Relaxed crystal structures

TaFe5Al2 (I41md), relaxed in r2SCAN:
{"group": "I4_1md", "cell": {"a": 5.892, "c": 11.794}, "sites": [["Ta", "4a", 0, 0, 0], ["Fe", "4a", 0, 0, 0.4894], ["Fe", "16c", 0.2359, 0.2471, 0.6236], ["Al", "4a", 0, 0, 0.2469], ["Al", "4a", 0, 0, 0.7528]]}
